Relaxed structures from a DFT study of the ligand transfer F* + Si(CH3)4 → CH3* + SiF(CH3)3, which hands CH3 to a top Al atom (originally bonded to 5 F) on α-AlF3(01-12) at its fivefold site

They can include metastable forms and reference structures, such as a clean host or a free molecule. Learned potentials proposed many of the starting structures, and made any amorphous part.

A slab (Al48C4F144H12Si), relaxed in r2SCAN+rVV10 with the first 56 atoms held:
209
Lattice="13.872 0 0 0.5614 13.8607 0 0 0 27.5" pbc="T T F"
F 6.68 0.451 6
F 13.616 0.451 6.001
F 3.353 3.916 6
F 10.285 3.914 6.001
F 6.958 7.379 6.001
F 13.898 7.383 6
F 3.633 10.847 6
F 10.57 10.849 6
F 1.965 0.369 7.363
F 8.901 0.369 7.363
F 3.991 1.794 7.396
F 10.927 1.794 7.397
F 5.574 3.834 7.363
F 12.509 3.834 7.362
F 0.663 5.26 7.395
F 7.6 5.259 7.396
F 2.246 7.3 7.363
F 9.181 7.299 7.362
F 4.272 8.725 7.396
F 11.207 8.725 7.395
F 5.854 10.765 7.363
F 12.791 10.765 7.363
F 0.944 12.19 7.396
F 7.88 12.19 7.396
Al 0.153 0.141 7.579
Al 7.089 0.141 7.579
Al 3.762 3.606 7.579
Al 10.697 3.606 7.58
Al 0.434 7.072 7.579
Al 7.37 7.071 7.579
Al 4.042 10.536 7.579
Al 10.978 10.537 7.579
Al 3.605 0.18 7.966
Al 10.541 0.18 7.967
Al 0.277 3.646 7.966
Al 7.214 3.645 7.967
Al 3.886 7.111 7.966
Al 10.822 7.111 7.965
Al 0.559 10.576 7.966
Al 7.494 10.576 7.966
F 6.93 1.913 8.076
F 13.866 1.913 8.076
F 2.002 3.298 8.083
F 8.938 3.297 8.086
F 3.603 5.378 8.076
F 10.539 5.378 8.075
F 5.611 6.763 8.085
F 12.546 6.763 8.082
F 7.211 8.843 8.075
F 14.147 8.843 8.077
F 2.283 10.227 8.084
F 9.219 10.228 8.083
F 3.883 12.308 8.076
F 10.819 12.308 8.077
F 5.891 13.693 8.084
F 12.827 13.693 8.084
F 4.144 3.338 9.418
F 0.815 6.803 9.421
F 7.747 6.807 9.423
F 4.42 10.27 9.424
F 11.357 10.265 9.417
F 1.095 13.73 9.422
F 8.028 13.734 9.422
F 11.056 3.36 9.464
F 3.291 0.604 9.615
F 10.227 0.601 9.614
F 6.921 4.073 9.618
F 13.84 4.072 9.612
F 3.57 7.537 9.614
F 10.508 7.517 9.617
F 7.178 11.001 9.614
F 14.117 11.001 9.615
F 5.457 0.599 10.878
F 12.396 0.588 10.876
F 0.682 2.009 10.871
F 7.605 2.016 10.881
F 2.135 4.065 10.864
F 4.276 5.485 10.878
F 11.212 5.473 10.947
F 5.734 7.533 10.874
F 12.674 7.524 10.867
F 0.948 8.946 10.879
F 7.881 8.95 10.879
F 2.41 10.994 10.878
F 9.343 10.995 10.874
F 4.556 12.412 10.883
F 11.493 12.404 10.869
F 9.075 4.066 10.955
Al 0.275 0.276 11.137
Al 7.21 0.278 11.138
Al 3.883 3.743 11.132
Al 0.551 7.204 11.135
Al 7.487 7.209 11.139
Al 4.161 10.673 11.14
Al 11.096 10.669 11.131
Al 10.827 3.732 11.23
Al 3.744 0.282 11.35
Al 10.68 0.271 11.344
Al 0.423 3.741 11.34
Al 4.023 7.213 11.349
Al 0.696 10.674 11.349
Al 7.631 10.677 11.349
Al 7.354 3.748 11.355
Al 10.959 7.208 11.353
F 3.493 2.045 11.612
F 10.433 2.016 11.631
F 5.595 3.421 11.597
F 12.562 3.394 11.612
F 7.093 5.514 11.614
F 14.045 5.505 11.614
F 2.27 6.889 11.612
F 9.201 6.896 11.617
F 3.773 8.976 11.616
F 10.707 8.976 11.598
F 5.877 10.353 11.613
F 12.815 10.35 11.609
F 7.379 12.44 11.613
F 14.322 12.437 11.616
F 2.552 13.814 11.614
F 9.486 13.806 11.609
F 6.901 0.739 12.875
F 13.838 0.744 12.876
F 3.58 4.21 12.869
F 7.169 7.683 12.872
F 14.117 7.678 12.871
F 3.855 11.137 12.88
F 10.788 11.13 12.868
F 10.595 4.119 12.986
F 4.132 0.008 13.07
F 0.847 3.461 13.052
F 7.694 3.466 13.072
F 4.408 6.944 13.071
F 11.368 6.99 13.063
F 1.091 10.402 13.068
F 8.015 10.406 13.07
F 11.633 13.822 13.061
F 2.12 0.641 14.42
F 9.052 0.627 14.422
F 4.279 2.143 14.403
F 11.223 2.083 14.405
F 5.723 4.112 14.434
F 12.714 4.104 14.397
F 0.961 5.616 14.385
F 7.873 5.622 14.408
F 2.398 7.578 14.432
F 9.327 7.609 14.402
F 4.542 9.077 14.425
F 11.502 9.079 14.429
F 6.004 11.034 14.433
F 12.946 11.039 14.402
F 1.23 12.541 14.407
F 8.153 12.538 14.413
Al 0.377 0.417 14.523
Al 7.306 0.416 14.523
Al 3.989 3.881 14.515
Al 0.655 7.35 14.517
Al 7.591 7.355 14.516
Al 4.261 10.815 14.529
Al 11.202 10.806 14.514
Al 10.97 3.837 14.752
Al 3.884 0.401 14.909
Al 10.823 0.372 14.879
Al 0.579 3.868 14.867
Al 7.489 3.865 14.9
Al 4.163 7.327 14.915
Al 11.093 7.335 14.892
Al 0.833 10.798 14.905
Al 7.772 10.793 14.913
F 9.243 3.52 15.037
F 10.75 5.58 15.038
F 5.679 0.08 15.096
F 12.629 0.072 15.105
F 0.25 2.067 15.13
F 7.162 2.054 15.138
F 2.368 3.541 15.083
F 3.845 5.527 15.123
F 5.962 7.024 15.092
F 12.908 7.014 15.103
F 0.522 8.998 15.126
F 7.449 8.998 15.134
F 2.633 10.49 15.104
F 9.573 10.479 15.086
F 11.07 12.442 15.125
F 4.13 12.462 15.133
F 10.524 0.731 16.49
F 3.594 0.829 16.49
F 0.351 4.303 16.471
F 7.219 4.288 16.49
F 3.883 7.729 16.504
F 10.81 7.73 16.487
F 0.534 11.221 16.487
F 7.502 11.213 16.499
H 10.985 2.649 16.632
H 12.209 4.085 16.657
C 11.285 3.628 17.016
H 10.463 4.321 17.178
H 12.784 0.892 17.877
H 0.181 2.145 17.908
C 13.199 1.729 18.445
Si 11.899 3.032 18.744
H 10.012 1.479 19.076
H 13.455 4.918 19.062
H 13.565 1.331 19.394
C 10.427 2.321 19.633
C 12.603 4.518 19.615
H 11.861 5.312 19.718
H 9.638 3.065 19.766
H 10.712 1.96 20.624
H 12.947 4.253 20.617

A slab (Al48C4F144H12Si), relaxed in r2SCAN+rVV10 with the first 56 atoms held:
209
Lattice="13.872 0 0 0.5614 13.8607 0 0 0 27.5" pbc="T T F"
F 6.68 0.451 6
F 13.616 0.451 6.001
F 3.353 3.916 6
F 10.285 3.914 6.001
F 6.958 7.379 6.001
F 13.898 7.383 6
F 3.633 10.847 6
F 10.57 10.849 6
F 1.965 0.369 7.363
F 8.901 0.369 7.363
F 3.991 1.794 7.396
F 10.927 1.794 7.397
F 5.574 3.834 7.363
F 12.509 3.834 7.362
F 0.663 5.26 7.395
F 7.6 5.259 7.396
F 2.246 7.3 7.363
F 9.181 7.299 7.362
F 4.272 8.725 7.396
F 11.207 8.725 7.395
F 5.854 10.765 7.363
F 12.791 10.765 7.363
F 0.944 12.19 7.396
F 7.88 12.19 7.396
Al 0.153 0.141 7.579
Al 7.089 0.141 7.579
Al 3.762 3.606 7.579
Al 10.697 3.606 7.58
Al 0.434 7.072 7.579
Al 7.37 7.071 7.579
Al 4.042 10.536 7.579
Al 10.978 10.537 7.579
Al 3.605 0.18 7.966
Al 10.541 0.18 7.967
Al 0.277 3.646 7.966
Al 7.214 3.645 7.967
Al 3.886 7.111 7.966
Al 10.822 7.111 7.965
Al 0.559 10.576 7.966
Al 7.494 10.576 7.966
F 6.93 1.913 8.076
F 13.866 1.913 8.076
F 2.002 3.298 8.083
F 8.938 3.297 8.086
F 3.603 5.378 8.076
F 10.539 5.378 8.075
F 5.611 6.763 8.085
F 12.546 6.763 8.082
F 7.211 8.843 8.075
F 14.147 8.843 8.077
F 2.283 10.227 8.084
F 9.219 10.228 8.083
F 3.883 12.308 8.076
F 10.819 12.308 8.077
F 5.891 13.693 8.084
F 12.827 13.693 8.084
F 4.144 3.339 9.418
F 0.815 6.803 9.421
F 7.747 6.807 9.424
F 4.42 10.271 9.424
F 11.356 10.265 9.418
F 1.095 13.73 9.421
F 8.027 13.734 9.422
F 11.057 3.358 9.46
F 3.292 0.605 9.615
F 10.227 0.599 9.615
F 6.921 4.073 9.618
F 13.842 4.073 9.612
F 3.571 7.538 9.614
F 10.508 7.518 9.617
F 7.178 11 9.614
F 14.116 11.001 9.615
F 5.456 0.599 10.879
F 12.396 0.588 10.876
F 0.684 2.01 10.872
F 7.606 2.016 10.883
F 2.137 4.068 10.866
F 4.277 5.486 10.879
F 11.212 5.473 10.94
F 5.735 7.534 10.876
F 12.673 7.524 10.868
F 0.947 8.946 10.878
F 7.88 8.949 10.883
F 2.409 10.994 10.877
F 9.343 10.994 10.876
F 4.556 12.413 10.883
F 11.492 12.403 10.872
F 9.075 4.064 10.954
Al 0.275 0.275 11.136
Al 7.21 0.278 11.138
Al 3.884 3.744 11.133
Al 0.551 7.204 11.136
Al 7.487 7.209 11.141
Al 4.16 10.674 11.139
Al 11.096 10.668 11.133
Al 10.829 3.731 11.223
Al 3.743 0.282 11.35
Al 10.68 0.269 11.347
Al 0.426 3.741 11.341
Al 4.023 7.214 11.349
Al 0.695 10.674 11.348
Al 7.63 10.677 11.35
Al 7.353 3.748 11.356
Al 10.958 7.207 11.353
F 3.493 2.046 11.613
F 10.434 2.017 11.629
F 5.595 3.421 11.598
F 12.564 3.394 11.61
F 7.093 5.514 11.614
F 14.045 5.505 11.614
F 2.269 6.889 11.611
F 9.201 6.894 11.618
F 3.772 8.977 11.615
F 10.706 8.974 11.6
F 12.814 10.349 11.61
F 5.876 10.354 11.614
F 7.379 12.44 11.613
F 14.322 12.437 11.616
F 2.552 13.814 11.614
F 9.486 13.806 11.61
F 6.901 0.74 12.875
F 13.837 0.744 12.873
F 3.587 4.211 12.872
F 7.171 7.678 12.876
F 14.113 7.677 12.871
F 3.852 11.141 12.878
F 10.786 11.126 12.871
F 10.596 4.125 12.974
F 4.13 0.009 13.07
F 0.855 3.469 13.053
F 7.685 3.472 13.075
F 4.412 6.946 13.069
F 11.361 6.985 13.066
F 1.089 10.399 13.067
F 8.014 10.404 13.071
F 11.631 13.82 13.063
F 2.117 0.641 14.423
F 9.052 0.623 14.423
F 4.276 2.145 14.399
F 11.223 2.081 14.388
F 12.719 4.122 14.373
F 0.97 5.622 14.402
F 7.863 5.62 14.425
F 2.397 7.589 14.411
F 9.324 7.6 14.415
F 4.543 9.082 14.419
F 11.494 9.077 14.44
F 6.002 11.037 14.429
F 12.944 11.034 14.401
F 1.227 12.54 14.4
F 8.151 12.537 14.41
Al 0.376 0.415 14.52
Al 7.307 0.414 14.522
Al 3.988 3.883 14.521
F 5.723 4.111 14.471
Al 0.655 7.355 14.517
Al 7.586 7.354 14.523
Al 4.259 10.818 14.527
Al 11.2 10.806 14.518
Al 10.982 3.83 14.727
Al 3.884 0.403 14.908
Al 10.822 0.376 14.888
Al 0.579 3.876 14.87
Al 7.496 3.86 14.91
Al 4.156 7.335 14.909
Al 11.093 7.326 14.896
Al 0.832 10.798 14.904
Al 7.769 10.794 14.912
F 9.254 3.521 15.016
F 10.753 5.565 15.047
F 5.679 0.082 15.095
F 12.629 0.073 15.105
F 0.243 2.07 15.115
F 7.168 2.05 15.139
F 2.368 3.544 15.091
F 3.839 5.534 15.119
F 5.955 7.031 15.1
F 12.908 7.013 15.098
F 0.521 8.999 15.13
F 7.448 8.999 15.135
F 2.632 10.493 15.102
F 9.569 10.482 15.089
F 11.073 12.442 15.13
F 4.129 12.464 15.134
H 12.191 3.076 16.389
F 10.525 0.744 16.493
F 3.598 0.832 16.49
F 0.328 4.274 16.476
F 7.263 4.258 16.512
F 3.86 7.744 16.493
F 10.817 7.707 16.495
F 0.533 11.226 16.484
F 7.492 11.217 16.497
H 10.416 3.039 16.893
C 11.393 3.502 16.997
H 11.403 4.588 17.06
H 12.778 0.673 17.81
H 0.243 1.856 17.855
C 13.24 1.476 18.388
Si 12.022 2.851 18.711
H 13.676 4.658 18.979
H 10.069 1.402 19.107
H 13.592 1.044 19.327
C 10.531 2.236 19.639
C 12.844 4.28 19.575
H 12.145 5.102 19.746
H 9.781 3.021 19.758
H 13.236 3.969 20.547
H 10.809 1.888 20.636

A slab (Al48CF143H3), relaxed in r2SCAN+rVV10 with the first 56 atoms held:
195
Lattice="13.872 0 0 0.5614 13.8607 0 0 0 27.5" pbc="T T F"
F 6.68 0.451 6
F 13.616 0.451 6.001
F 3.353 3.916 6
F 10.285 3.914 6.001
F 6.958 7.379 6.001
F 13.898 7.383 6
F 3.633 10.847 6
F 10.57 10.849 6
F 1.965 0.369 7.363
F 8.901 0.369 7.363
F 3.991 1.794 7.396
F 10.927 1.794 7.397
F 5.574 3.834 7.363
F 12.509 3.834 7.362
F 0.663 5.26 7.395
F 7.6 5.259 7.396
F 2.246 7.3 7.363
F 9.181 7.299 7.362
F 4.272 8.725 7.396
F 11.207 8.725 7.395
F 5.854 10.765 7.363
F 12.791 10.765 7.363
F 0.944 12.19 7.396
F 7.88 12.19 7.396
Al 0.153 0.141 7.579
Al 7.089 0.141 7.579
Al 3.762 3.606 7.579
Al 10.697 3.606 7.58
Al 0.434 7.072 7.579
Al 7.37 7.071 7.579
Al 4.042 10.536 7.579
Al 10.978 10.537 7.579
Al 3.605 0.18 7.966
Al 10.541 0.18 7.967
Al 0.277 3.646 7.966
Al 7.214 3.645 7.967
Al 3.886 7.111 7.966
Al 10.822 7.111 7.965
Al 0.559 10.576 7.966
Al 7.494 10.576 7.966
F 6.93 1.913 8.076
F 13.866 1.913 8.076
F 2.002 3.298 8.083
F 8.938 3.297 8.086
F 3.603 5.378 8.076
F 10.539 5.378 8.075
F 5.611 6.763 8.085
F 12.546 6.763 8.082
F 7.211 8.843 8.075
F 14.147 8.843 8.077
F 2.283 10.227 8.084
F 9.219 10.228 8.083
F 3.883 12.308 8.076
F 10.819 12.308 8.077
F 5.891 13.693 8.084
F 12.827 13.693 8.084
F 4.14 3.338 9.417
F 0.813 6.808 9.422
F 7.744 6.813 9.425
F 4.421 10.276 9.425
F 11.355 10.253 9.414
F 1.103 13.727 9.422
F 8.024 13.734 9.429
F 11.043 3.361 9.488
F 3.305 0.6 9.621
F 10.192 0.635 9.586
F 6.932 4.072 9.619
F 13.85 4.062 9.616
F 3.572 7.542 9.614
F 10.511 7.514 9.621
F 7.18 11.007 9.615
F 14.116 11.003 9.615
F 12.398 0.579 10.841
F 11.486 12.396 10.797
F 5.47 0.604 10.927
F 0.687 1.998 10.885
F 7.611 2.01 10.885
F 2.135 4.064 10.865
F 4.274 5.489 10.877
F 5.732 7.542 10.877
F 12.671 7.528 10.869
F 0.944 8.952 10.884
F 7.879 8.956 10.88
F 2.408 11.002 10.879
F 9.344 10.998 10.88
F 4.558 12.418 10.888
F 9.077 4.053 10.989
F 11.21 5.47 10.963
Al 0.28 0.275 11.137
Al 7.221 0.279 11.148
Al 3.88 3.747 11.134
Al 0.547 7.203 11.14
Al 7.484 7.212 11.145
Al 4.16 10.677 11.141
Al 11.095 10.662 11.125
Al 10.679 0.263 11.25
Al 10.831 3.731 11.289
Al 0.696 10.676 11.349
Al 7.629 10.679 11.349
Al 3.745 0.285 11.36
Al 0.426 3.739 11.356
Al 7.351 3.751 11.36
Al 4.021 7.216 11.351
Al 10.958 7.2 11.363
F 3.489 2.044 11.615
F 10.446 1.979 11.641
F 5.59 3.417 11.579
F 12.572 3.373 11.606
F 7.086 5.52 11.611
F 14.044 5.504 11.613
F 2.268 6.895 11.609
F 9.196 6.903 11.618
F 3.77 8.983 11.614
F 10.706 8.981 11.605
F 5.877 10.362 11.618
F 12.81 10.365 11.614
F 7.386 12.444 11.623
F 14.315 12.442 11.615
F 2.55 13.813 11.63
F 9.507 13.787 11.593
F 7.022 0.74 12.915
F 13.787 0.72 12.894
F 3.588 4.21 12.87
F 7.169 7.698 12.877
F 14.115 7.689 12.868
F 3.85 11.146 12.88
F 10.794 11.168 12.873
F 10.627 4.081 13.028
F 11.635 13.686 12.955
F 4.144 0.007 13.077
F 0.865 3.44 13.053
F 7.645 3.465 13.071
F 4.409 6.954 13.071
F 11.359 6.985 13.068
F 1.087 10.435 13.076
F 8.026 10.411 13.073
F 11.147 1.957 14.309
F 12.733 4.084 14.348
F 0.972 5.622 14.346
F 2.118 0.638 14.391
F 4.277 2.139 14.409
F 7.845 5.638 14.411
F 2.395 7.596 14.421
F 9.321 7.62 14.415
F 4.536 9.093 14.42
F 11.505 9.083 14.372
F 6.006 11.049 14.427
F 12.937 11.068 14.394
F 8.19 12.554 14.375
Al 0.382 0.445 14.539
Al 3.976 3.886 14.525
F 5.709 4.11 14.453
Al 0.653 7.342 14.515
Al 7.588 7.368 14.526
Al 4.258 10.822 14.529
Al 11.212 10.787 14.511
F 1.179 12.569 14.469
Al 10.882 0.297 14.621
Al 7.31 0.411 14.585
F 9.121 0.573 14.815
Al 3.88 0.407 14.907
Al 11.006 3.808 14.93
Al 0.55 3.893 14.892
Al 7.489 3.883 14.909
Al 4.153 7.335 14.917
Al 11.095 7.319 14.906
Al 0.827 10.789 14.92
Al 7.773 10.805 14.901
F 9.205 3.518 14.973
F 5.681 0.06 15.107
F 2.36 3.54 15.078
F 3.837 5.54 15.121
F 10.743 5.598 15.082
F 12.912 7.019 15.1
F 5.955 7.059 15.102
F 0.515 9.002 15.11
F 7.459 9.024 15.144
F 2.624 10.515 15.11
F 9.591 10.526 15.1
F 4.127 12.467 15.13
F 12.57 0.111 15.166
F 7.161 2.044 15.152
F 0.256 2.059 15.165
F 11.124 12.485 15.181
F 3.578 0.815 16.488
F 7.194 4.276 16.499
F 0.379 4.366 16.475
F 3.862 7.757 16.498
F 10.841 7.85 16.466
F 0.479 11.195 16.496
F 7.519 11.291 16.472
C 11.351 3.276 16.781
H 12.083 2.469 16.902
H 10.431 2.96 17.287
H 11.754 4.1 17.375
